Relaxed structures from a DFT study of an O vacancy near the interface of amorphous HfO2 on amorphous InGa3Zn2O8

They can include metastable forms and reference structures, such as a clean host or a free molecule. Learned potentials proposed many of the starting structures, and made any amorphous part.

A periodic cell (Ga30Hf40In10O159Zn20, charge +2), relaxed in HSE06:
259
Lattice="11 0 0 0 11 0 0 0 25.96" pbc="T T T"
Ga 0.875 4.811 0.199
O 0.646 1.301 0.379
Ga 1.819 9.314 0.558
O 4.291 10.969 0.643
O 4.516 5.717 0.697
O 0.62 7.946 0.756
O 10.276 5.802 0.931
O 3.477 8.445 0.89
Zn 4.749 1.871 1.01
In 9.726 2.431 1.105
O 7.704 9.929 1.301
Zn 7.278 0.825 1.718
O 1.837 5.47 1.679
O 7.186 5.855 1.707
Zn 7.086 7.95 1.792
In 9.766 9.809 1.85
O 0.995 10.316 1.923
Ga 1.383 1.271 2.136
O 6.211 2.608 2.138
Zn 5.713 4.568 2.101
Ga 4.498 9.767 2.09
O 3.135 2.006 2.184
Ga 0.505 6.739 2.259
O 9.059 7.772 2.338
O 0.565 3.006 2.378
In 3.455 6.762 2.439
O 9.316 0.853 2.468
O 8.871 3.707 2.55
Ga 8.889 5.589 2.552
Zn 2.63 3.823 2.707
O 5.211 8.071 2.85
O 5.759 0.043 2.982
O 1.7 7.841 3.129
O 4.223 4.926 3.364
O 3.314 10.162 3.443
O 10.585 5.763 3.54
Zn 7.531 2.854 3.641
Zn 4.02 0.994 3.716
Ga 1.486 9.648 3.716
Ga 0.16 4.046 3.881
O 10.254 9.651 3.993
O 1.143 0.746 4.054
O 8.172 6.054 4.303
In 10.054 0.796 4.501
In 9.018 7.964 4.492
Ga 6.72 10.664 4.485
O 1.892 4.255 4.559
Ga 5.416 7.894 4.705
O 7.068 8.898 4.674
O 7.988 0.995 4.936
O 3.449 6.917 4.876
O 10.233 2.956 5.032
O 6.578 3.582 5.101
Ga 3.438 5.076 5.149
O 3.66 1.963 5.277
Ga 7.186 5.21 5.561
O 1.578 9.322 5.565
O 5.876 6.465 5.72
O 5.843 0.264 5.982
In 1.858 1.297 6
Ga 2.728 8.053 6.106
Zn 5.033 2.925 6.17
O 4.533 8.731 6.323
O 10.761 0.354 6.543
O 9.681 7.928 6.457
Zn 10.973 9.35 6.652
Ga 7.414 1.159 6.763
Ga 10.39 3.416 6.798
O 4.044 4.559 6.827
Ga 4.682 10.421 7.098
O 0.996 2.663 7.318
O 7.888 5.215 7.294
O 10.479 5.167 7.269
O 2.972 0.058 7.379
Zn 5.603 7.271 7.407
O 6.274 2.354 7.596
O 9.034 2.354 7.584
Ga 9.069 6.635 7.609
O 1.977 7.483 7.682
O 8.253 10.804 7.788
Ga 9.879 0.658 8.194
Zn 0.871 5.938 8.214
O 7.341 7.686 8.242
O 5.705 10.433 8.614
In 7.638 3.644 8.714
Ga 4.185 4.728 8.748
O 0.335 9.887 8.654
Ga 7.382 9.464 8.829
O 4.485 6.712 8.889
Ga 2.134 10.422 8.893
Zn 1.717 2.722 9.022
Zn 5.426 1.581 9.197
O 3.71 2.956 9.17
O 10.128 6.927 9.204
Ga 2.775 7.458 9.412
O 5.963 4.693 9.563
O 2.292 5.555 9.563
O 3.373 9.234 9.559
O 1.898 0.849 9.991
O 9.865 1.052 10.03
Ga 10.651 8.717 9.955
O 7.113 2.124 10.147
O 8.899 9.387 10.105
In 6.292 6.693 10.166
O 8.781 4.221 10.51
O 6.359 8.888 10.477
O 1.248 7.912 10.598
Ga 4.792 9.941 10.628
O 1.041 3.258 10.747
Ga 9.493 5.926 10.701
O 4.743 0.757 10.773
Ga 8.28 1.009 11.003
Zn 0.425 0.507 11.137
In 3.268 2.106 11.194
O 8.104 6.945 11.194
Ga 1.766 4.944 11.323
Ga 7.89 8.886 11.633
Zn 7.191 3.497 11.683
O 3.405 4.124 11.714
O 10.94 5.443 11.707
O 5.135 6.643 11.896
O 0.026 9.673 11.913
In 10.259 3.234 12.021
O 7.658 10.763 12.199
O 4.394 9.391 12.337
O 8.393 2.128 12.536
Ga 4.708 5.042 12.542
Ga 1.045 8.115 12.496
O 2.022 6.43 12.815
O 0.026 1.399 12.851
O 2.816 1.144 12.97
O 5.98 3.851 13.079
Zn 5.612 8.111 13.124
O 7.492 8.411 13.338
O 1.101 3.762 13.417
Zn 3.385 10.364 13.531
Zn 10.444 10.588 13.493
O 10.565 7.461 13.555
O 9.45 4.459 13.655
Hf 0.19 5.539 13.924
Hf 7.47 0.786 14.073
O 2.027 8.747 14.053
Hf 1.563 2.032 14.198
O 4.164 5.281 14.334
Zn 8.927 7.859 14.404
Hf 3.122 6.992 14.605
O 9.018 10.736 14.773
O 5.78 1.826 14.876
O 4.904 7.922 14.932
O 0.619 0.112 15.139
Hf 5.203 3.759 15.146
O 8.549 2.176 15.312
O 1.668 5.792 15.344
O 6.292 10.435 15.263
O 3.171 2.742 15.44
O 3.236 10.699 15.45
Hf 8.709 4.202 15.526
O 6.897 4.959 15.614
O 10.274 5.516 15.858
O 0.478 2.527 16.007
O 8.067 7.801 16.102
Hf 1.597 9.557 16.099
Hf 10.002 0.999 16.163
Hf 4.869 0.543 16.274
Hf 6.21 8.66 16.347
O 2.664 7.718 16.55
O 10.969 8.176 16.609
Hf 0.781 6.389 17.049
Hf 2.112 2.858 17.215
O 5.243 3.854 17.157
O 4.855 9.715 17.523
O 10.043 10.424 17.486
O 8.531 4.255 17.552
O 5.492 7.125 17.578
O 6.167 1.119 17.716
O 3.638 1.647 17.85
Hf 6.804 5.51 17.805
Hf 9.108 8.477 17.75
O 9.6 1.867 17.948
O 1.991 4.704 17.906
O 2.206 9.991 17.892
O 7.417 9.536 17.977
Hf 3.673 8.057 18.373
O 1.163 1.626 18.538
O 8.216 6.771 18.64
O 10.747 5.619 18.727
Hf 5.359 2.711 18.869
Hf 10.028 3.625 18.928
O 1.651 7.448 18.924
Hf 2.761 0.378 19.349
Hf 10.217 0.404 19.258
Hf 6.598 10.93 19.342
O 6.13 4.647 19.443
O 10.147 8.315 19.506
O 3.788 6.312 19.568
O 7.024 2.015 19.895
Hf 1.774 5.562 19.887
O 4.727 0.855 19.999
O 3.461 9.337 20.017
O 8.515 10.73 20.128
O 8.816 4.44 20.179
O 0.871 10.656 20.159
O 0.737 3.841 20.259
O 4.201 3.356 20.419
Hf 9.435 6.429 20.375
O 9.949 2.036 20.48
Hf 0.923 8.672 20.538
O 6.254 9.73 21.003
O 2.399 1.543 21.108
Hf 4.719 5.257 21.154
O 0.402 6.673 21.194
O 8.117 7.621 21.309
Hf 7.621 3.228 21.382
Hf 0.618 2.28 21.565
O 2.651 5.515 21.701
Hf 8.206 9.556 21.847
O 5.318 7.126 21.943
Hf 4.438 8.995 21.863
O 10.365 9.395 21.924
Hf 4.22 1.961 22.037
O 6.603 4.853 21.985
O 2.32 8.339 22.058
O 9.106 5.564 22.369
O 6.231 2.118 22.533
O 4.233 10.914 22.511
O 4.23 3.934 22.887
Hf 7.26 6.604 22.92
O 8.7 2.769 23
O 0.486 3.459 23.134
Hf 1.659 6.683 23.067
O 0.47 0.901 23.223
O 7.287 8.626 23.492
O 8.765 10.673 23.499
Hf 10.758 10.097 23.767
Hf 9.638 4.378 23.919
O 0.366 8.132 23.932
O 3.176 1.662 24.011
O 4.303 8.874 23.99
O 5.828 5.935 24.447
O 3.14 6.329 24.358
Hf 7.097 2.165 24.453
O 0.337 5.738 24.497
O 8.568 6.415 24.648
Hf 3.937 10.809 24.553
O 6.096 0.244 24.663
Hf 1.276 2.159 24.68
Hf 4.155 4.453 24.783
O 1.915 10.231 24.937
O 8.033 3.874 25.115
Hf 7.539 9.919 25.148
O 5.407 2.962 25.399
Hf 10.229 7.314 25.389
Hf 4.668 7.422 25.36
O 10.683 3.457 25.533
O 2.343 3.797 25.461
O 9.659 9.354 25.518
Zn 7.229 5.467 25.812
O 8.212 1.227 25.887
O 6.334 8.336 25.937

A periodic cell (Ga30Hf40In10O159Zn20), relaxed in HSE06:
259
Lattice="11 0 0 0 11 0 0 0 25.96" pbc="T T T"
O 6.244 8.424 0.018
Ga 0.853 4.861 0.155
O 0.641 1.356 0.402
Ga 1.788 9.378 0.565
O 4.501 5.758 0.734
O 4.287 10.997 0.665
O 10.264 5.857 0.926
O 0.45 8.127 0.859
O 3.419 8.47 0.911
Zn 4.767 1.897 0.993
In 9.761 2.447 1.108
O 7.718 9.976 1.285
O 1.813 5.524 1.643
Zn 7.299 0.858 1.688
O 7.174 5.855 1.696
Zn 7.063 7.976 1.774
In 9.782 9.803 1.827
O 1.044 10.386 1.961
O 6.218 2.626 2.138
Zn 5.695 4.585 2.07
Ga 4.49 9.78 2.093
Ga 1.406 1.297 2.154
O 3.153 2.035 2.192
Ga 0.5 6.78 2.252
O 0.59 3.031 2.404
In 3.456 6.769 2.45
O 8.991 7.784 2.353
O 9.348 0.86 2.474
O 8.905 3.738 2.547
Ga 8.883 5.627 2.53
Zn 2.605 3.854 2.695
O 5.206 8.081 2.86
O 5.772 0.053 2.977
O 1.715 7.851 3.136
O 4.216 4.916 3.365
O 10.586 5.801 3.535
O 3.339 10.171 3.481
Zn 7.548 2.887 3.609
Zn 4.048 1.014 3.71
Ga 1.508 9.653 3.734
Ga 0.147 4.077 3.891
O 10.286 9.635 3.974
O 1.165 0.753 4.094
O 8.182 6.046 4.299
In 10.079 0.784 4.506
In 9.032 7.959 4.496
Ga 6.736 10.644 4.463
O 1.883 4.291 4.561
Ga 5.427 7.871 4.713
O 7.077 8.879 4.681
O 8.019 0.946 4.948
O 3.468 6.902 4.882
O 10.238 2.961 5.034
O 6.602 3.565 5.091
Ga 3.451 5.057 5.158
O 3.679 1.958 5.285
Ga 7.214 5.191 5.555
O 1.602 9.289 5.587
O 5.893 6.433 5.718
O 5.857 0.223 5.973
In 1.902 1.24 6.027
Ga 2.754 8.02 6.134
Zn 5.063 2.907 6.169
O 4.565 8.683 6.345
O 9.721 7.892 6.451
O 10.794 0.314 6.566
Zn 0.005 9.31 6.693
Ga 7.428 1.086 6.762
Ga 10.442 3.394 6.802
O 4.066 4.53 6.833
Ga 4.735 10.367 7.115
O 1.045 2.632 7.315
O 10.538 5.138 7.289
O 7.942 5.18 7.272
Zn 5.656 7.222 7.42
O 3.022 10.992 7.388
O 6.31 2.312 7.57
O 9.082 2.323 7.571
Ga 9.118 6.606 7.619
O 2.049 7.414 7.715
O 8.289 10.752 7.787
Ga 9.891 0.646 8.191
O 7.401 7.639 8.227
Zn 0.925 5.882 8.277
O 5.768 10.386 8.617
In 7.684 3.598 8.671
O 0.414 9.779 8.667
Ga 4.204 4.663 8.771
O 4.544 6.647 8.896
Ga 7.443 9.402 8.857
Ga 2.198 10.325 8.902
Zn 1.775 2.646 9.021
Zn 5.457 1.542 9.19
O 3.766 2.872 9.158
O 10.197 6.883 9.212
Ga 2.847 7.379 9.456
O 6.012 4.626 9.562
O 2.369 5.453 9.602
O 3.451 9.166 9.592
O 1.946 0.768 9.965
O 9.891 0.974 10.02
Ga 10.724 8.67 10.015
O 7.174 2.046 10.083
O 8.948 9.302 10.126
In 6.312 6.628 10.205
O 8.869 4.149 10.439
O 6.423 8.818 10.482
O 1.336 7.812 10.616
Ga 9.555 5.857 10.681
Ga 4.867 9.883 10.671
O 4.815 0.705 10.781
O 1.112 3.138 10.754
Ga 8.304 0.932 11.013
Zn 0.471 0.427 11.115
In 3.292 1.986 11.219
O 8.142 6.842 11.169
Ga 1.834 4.787 11.405
Zn 7.236 3.47 11.545
O 3.525 4.006 11.708
O 10.978 5.325 11.696
Ga 7.952 8.793 11.678
O 5.078 6.658 11.883
O 0.087 9.583 11.865
In 10.267 3.152 12.037
O 7.693 10.673 12.199
O 4.537 9.379 12.39
O 8.345 2.096 12.498
Ga 4.716 5.043 12.549
Ga 1.128 8.018 12.506
O 10.946 1.273 12.783
O 2.116 6.306 12.844
O 2.757 0.929 12.917
O 6.233 4.114 12.963
Zn 5.695 8.053 13.191
O 1.26 3.695 13.328
O 10.597 7.383 13.432
O 7.604 8.227 13.367
Zn 10.38 10.417 13.464
Zn 3.436 10.216 13.61
O 9.697 4.209 13.81
Hf 0.269 5.502 13.889
Hf 7.394 0.782 14.081
Hf 1.487 1.899 14.103
O 2.1 8.61 14.063
O 4.338 5.225 14.404
Zn 8.911 7.409 14.533
O 5.691 2.009 14.698
Hf 3.189 6.903 14.715
O 8.93 10.674 14.715
Hf 5.818 4.006 15.033
O 4.926 7.923 14.973
O 0.57 10.892 15.076
O 8.403 2.109 15.341
O 6.13 10.601 15.272
O 1.688 5.661 15.395
O 2.93 2.339 15.51
O 3.325 10.534 15.521
O 7.409 5.011 15.602
O 10.119 5.894 15.642
O 0.195 2.344 15.665
Hf 9.243 4.01 15.835
Hf 9.905 0.854 16.098
Hf 4.598 0.96 16.107
Hf 1.582 9.47 16.146
O 7.963 7.86 16.165
Hf 6.168 8.835 16.432
O 2.699 7.676 16.598
O 10.997 8.133 16.698
O 5.455 3.937 17.019
Hf 1.805 2.93 17.145
Hf 0.716 6.237 17.099
O 0.083 4.138 17.151
O 10.101 10.388 17.487
O 5.94 1.189 17.604
O 5.5 7.153 17.555
O 8.522 4.293 17.725
Hf 9.139 8.49 17.742
Hf 6.893 5.593 17.789
O 3.504 1.878 17.892
O 9.532 1.858 17.872
O 4.943 9.675 17.914
O 7.491 9.683 17.891
O 2.169 10.075 17.888
Hf 3.692 8.041 18.427
O 1.041 1.693 18.505
O 8.257 6.84 18.693
Hf 5.275 2.832 18.785
Hf 10.095 3.657 18.935
O 10.783 5.771 18.942
O 1.666 7.515 18.992
Hf 10.101 0.424 19.23
Hf 6.42 10.935 19.206
Hf 2.699 0.47 19.309
O 6.137 4.724 19.42
O 10.145 8.434 19.545
O 3.817 6.376 19.637
O 6.916 2.083 19.787
Hf 1.77 5.628 19.939
O 4.638 0.916 19.977
O 3.282 9.393 20.085
O 8.382 10.807 20.097
O 0.794 10.777 20.178
O 0.796 3.866 20.302
O 8.9 4.523 20.313
O 9.923 2.071 20.44
O 4.234 3.431 20.45
Hf 9.462 6.518 20.453
Hf 0.97 8.771 20.516
O 6.15 9.76 20.917
O 2.387 1.587 21.112
Hf 4.726 5.321 21.186
Hf 7.556 3.295 21.257
O 0.413 6.794 21.281
O 8.06 7.704 21.327
Hf 0.59 2.26 21.532
O 2.667 5.613 21.76
Hf 8.103 9.649 21.792
Hf 4.385 9.061 21.864
O 10.273 9.472 21.933
Hf 4.22 2.007 22.003
O 6.622 4.936 21.987
O 5.279 7.194 21.987
O 2.284 8.453 22.144
O 6.223 2.162 22.507
O 9.121 5.759 22.523
O 4.253 10.972 22.534
O 8.689 2.815 22.881
O 4.229 3.973 22.904
Hf 7.219 6.712 22.953
O 0.496 3.458 23.115
Hf 1.635 6.787 23.081
O 0.436 0.934 23.237
O 7.122 8.756 23.445
O 8.668 10.756 23.481
Hf 10.66 10.153 23.737
Hf 9.681 4.337 23.808
O 3.17 1.712 24.021
O 0.35 8.222 23.986
O 4.251 8.928 24.016
Hf 7.102 2.239 24.404
O 3.085 6.365 24.422
O 0.288 5.798 24.49
O 5.77 5.989 24.463
Hf 3.932 10.865 24.567
O 6.09 0.336 24.71
Hf 1.279 2.173 24.679
Hf 4.135 4.498 24.781
O 8.4 6.768 24.766
O 8.021 4.007 24.964
O 1.927 10.323 24.976
Hf 7.491 9.941 25.121
O 5.422 3.03 25.407
Hf 10.177 7.368 25.385
Hf 4.609 7.47 25.366
O 10.664 3.499 25.512
O 2.321 3.829 25.461
O 9.6 9.439 25.485
Zn 7.224 5.536 25.786
O 8.223 1.38 25.894

A periodic cell (Ga30Hf40In10O159Zn20, charge +1, net moment 1 μB), relaxed in HSE06:
259
Lattice="11 0 0 0 11 0 0 0 25.96" pbc="T T T"
O 6.335 8.378 0.015
Ga 0.888 4.849 0.19
O 0.648 1.326 0.362
Ga 1.829 9.339 0.57
O 4.535 5.742 0.737
O 4.302 10.988 0.655
O 0.595 8.003 0.802
O 10.29 5.831 0.942
O 3.477 8.465 0.915
Zn 4.773 1.892 0.996
In 9.747 2.449 1.091
O 7.715 9.968 1.329
Zn 7.297 0.863 1.715
O 1.846 5.497 1.681
O 7.202 5.864 1.71
Zn 7.098 7.968 1.804
In 9.783 9.828 1.852
O 1.025 10.354 1.935
Ga 1.4 1.289 2.124
O 6.229 2.626 2.143
Zn 5.72 4.586 2.098
Ga 4.509 9.784 2.098
O 3.152 2.023 2.174
Ga 0.524 6.763 2.272
O 9.057 7.789 2.346
O 0.585 3.02 2.375
O 9.35 0.876 2.47
O 8.905 3.729 2.548
Ga 8.906 5.613 2.547
In 3.471 6.771 2.462
Zn 2.634 3.837 2.7
O 5.223 8.085 2.864
O 5.769 0.063 2.979
O 1.72 7.86 3.145
O 4.231 4.919 3.374
O 10.601 5.785 3.548
O 3.335 10.178 3.462
Zn 7.561 2.878 3.632
Zn 4.038 1.016 3.708
Ga 1.507 9.669 3.727
Ga 0.161 4.057 3.875
O 10.281 9.661 3.988
O 1.168 0.765 4.064
O 8.191 6.065 4.305
In 10.082 0.808 4.501
In 9.043 7.974 4.495
Ga 6.743 10.671 4.465
O 1.893 4.254 4.557
Ga 5.443 7.904 4.711
O 7.093 8.908 4.675
O 8.016 0.992 4.929
O 3.452 6.902 4.881
O 10.234 2.972 5.031
O 6.603 3.589 5.094
Ga 3.441 5.063 5.152
O 3.68 1.978 5.275
Ga 7.206 5.217 5.559
O 1.595 9.322 5.575
O 5.891 6.467 5.715
O 5.859 0.27 5.958
In 1.884 1.304 6.007
Ga 2.735 8.039 6.106
Zn 5.061 2.929 6.162
O 4.546 8.721 6.311
O 10.791 0.358 6.547
O 9.707 7.931 6.454
Zn 10.997 9.35 6.67
Ga 7.445 1.144 6.751
Ga 10.409 3.426 6.798
O 4.062 4.554 6.824
Ga 4.703 10.414 7.069
O 1.018 2.676 7.31
O 7.907 5.213 7.291
O 10.494 5.173 7.282
O 2.997 0.049 7.374
Zn 5.616 7.262 7.407
O 6.304 2.345 7.573
O 9.062 2.352 7.583
Ga 9.082 6.646 7.612
O 1.995 7.472 7.688
O 8.288 10.798 7.779
Ga 9.906 0.661 8.196
O 7.366 7.68 8.215
Zn 0.874 5.94 8.255
O 5.75 10.421 8.563
In 7.651 3.638 8.703
Ga 4.179 4.711 8.745
O 0.359 9.88 8.66
Ga 7.404 9.449 8.817
O 4.495 6.699 8.88
Ga 2.162 10.41 8.891
Zn 1.711 2.727 9.028
Zn 5.503 1.495 9.149
O 3.716 2.93 9.135
O 10.143 6.943 9.205
Ga 2.791 7.441 9.421
O 5.96 4.668 9.549
O 2.311 5.528 9.58
O 3.402 9.224 9.562
O 1.928 0.848 9.975
O 9.894 1.031 10.036
Ga 10.67 8.742 9.994
O 7.148 2.095 10.114
O 8.89 9.386 10.114
In 6.286 6.663 10.164
O 6.348 8.849 10.449
O 8.778 4.213 10.493
O 1.285 7.901 10.59
O 4.813 0.711 10.736
O 0.996 3.256 10.727
Ga 9.492 5.918 10.679
Ga 4.801 9.896 10.669
Ga 8.287 0.951 10.978
In 3.362 2.073 11.122
Zn 0.475 0.524 11.156
O 8.095 6.927 11.162
Ga 1.759 4.908 11.368
Ga 7.863 8.859 11.636
Zn 7.213 3.464 11.664
O 3.419 4.076 11.701
O 10.925 5.464 11.693
O 0.048 9.66 11.848
O 5.136 6.609 11.893
In 10.256 3.187 12.014
O 7.576 10.736 12.155
O 4.421 9.376 12.377
O 8.41 2.077 12.498
Ga 4.728 4.997 12.529
Ga 1.089 8.104 12.489
O 2.026 6.408 12.807
O 2.883 1.105 12.881
O 0.083 1.357 12.893
O 5.991 3.792 13.059
Zn 5.613 8.057 13.159
O 1.144 3.837 13.325
O 7.504 8.338 13.333
O 10.568 7.511 13.518
Zn 10.402 10.508 13.456
O 9.486 4.363 13.641
Zn 3.38 10.326 13.576
Hf 0.133 5.578 13.89
Hf 7.386 0.794 14.037
Hf 1.706 2.138 14.06
O 2.091 8.685 14.054
O 4.173 5.244 14.307
Zn 8.943 7.861 14.466
Hf 3.1 6.915 14.635
O 8.869 10.685 14.675
O 5.709 1.807 14.898
O 4.879 7.867 14.949
Hf 5.193 3.74 15.173
O 6.209 10.409 15.233
O 0.317 10.579 15.169
O 8.51 2.136 15.279
O 1.606 5.725 15.328
O 3.153 2.848 15.43
O 3.076 10.829 15.437
Hf 8.693 4.18 15.524
O 6.898 4.943 15.585
O 10.104 5.689 15.718
O 0.618 2.004 15.767
Hf 9.932 0.835 16.079
O 8.046 7.829 16.141
Hf 1.583 9.434 16.13
Hf 4.806 0.492 16.299
Hf 6.179 8.645 16.355
O 2.625 7.607 16.587
O 10.932 8.107 16.749
Hf 1.936 2.727 17.143
Hf 0.683 6.255 17.058
O 5.279 3.88 17.175
O 0.523 4.087 17.322
O 4.754 9.68 17.418
O 8.543 4.297 17.54
O 9.886 10.395 17.53
O 5.48 7.11 17.596
O 6.122 1.09 17.727
O 9.682 1.877 17.842
Hf 6.802 5.505 17.824
Hf 9.069 8.462 17.82
O 3.614 1.659 17.863
O 2.206 9.95 17.918
O 7.328 9.512 18.042
Hf 3.64 8.045 18.396
O 1.155 1.492 18.528
O 8.187 6.765 18.7
Hf 10.143 3.662 18.808
Hf 5.327 2.711 18.866
O 10.778 5.787 18.901
O 1.676 7.558 19.079
Hf 10.256 0.447 19.215
Hf 2.789 0.345 19.356
Hf 6.64 10.973 19.387
O 6.16 4.638 19.475
O 3.777 6.281 19.59
O 10.089 8.369 19.599
O 7.037 2.059 19.862
O 4.749 0.885 20.025
Hf 1.762 5.679 20.002
O 3.612 9.371 20.005
O 0.898 3.846 20.185
O 8.9 4.461 20.179
O 0.876 10.668 20.196
O 8.545 10.794 20.169
O 10.022 2.085 20.413
Hf 9.423 6.435 20.423
O 4.223 3.377 20.451
Hf 0.845 8.713 20.613
O 2.426 1.538 21.106
O 6.287 9.792 21.052
Hf 4.726 5.271 21.18
Hf 7.641 3.311 21.312
O 0.389 6.714 21.329
O 8.11 7.672 21.359
Hf 0.66 2.321 21.521
O 2.68 5.594 21.784
Hf 4.47 9.031 21.869
Hf 8.219 9.609 21.879
Hf 4.247 1.978 22.038
O 6.613 4.9 22.001
O 5.325 7.159 21.963
O 10.351 9.438 22.012
O 2.339 8.415 22.071
O 9.085 5.608 22.407
O 6.25 2.148 22.515
O 4.254 10.94 22.535
O 8.713 2.813 22.947
O 4.24 3.959 22.907
Hf 7.256 6.656 22.944
O 0.499 3.493 23.109
Hf 1.688 6.78 23.122
O 0.484 0.943 23.221
O 7.28 8.684 23.528
O 8.758 10.742 23.546
Hf 10.759 10.166 23.821
Hf 9.662 4.386 23.887
O 3.188 1.692 24.025
O 0.396 8.206 23.999
O 4.309 8.899 24.022
Hf 7.12 2.193 24.413
O 3.145 6.362 24.427
O 0.342 5.787 24.504
O 5.826 5.965 24.474
Hf 3.945 10.837 24.565
O 6.101 0.292 24.684
Hf 1.291 2.198 24.665
O 8.556 6.494 24.683
Hf 4.172 4.484 24.794
O 1.927 10.27 24.96
O 8.053 3.905 25.079
Hf 7.54 9.962 25.172
O 5.436 2.997 25.4
Hf 10.228 7.346 25.407
Hf 4.678 7.454 25.39
O 10.699 3.494 25.526
O 2.355 3.829 25.468
O 9.657 9.397 25.552
Zn 7.25 5.48 25.813
O 8.226 1.275 25.893
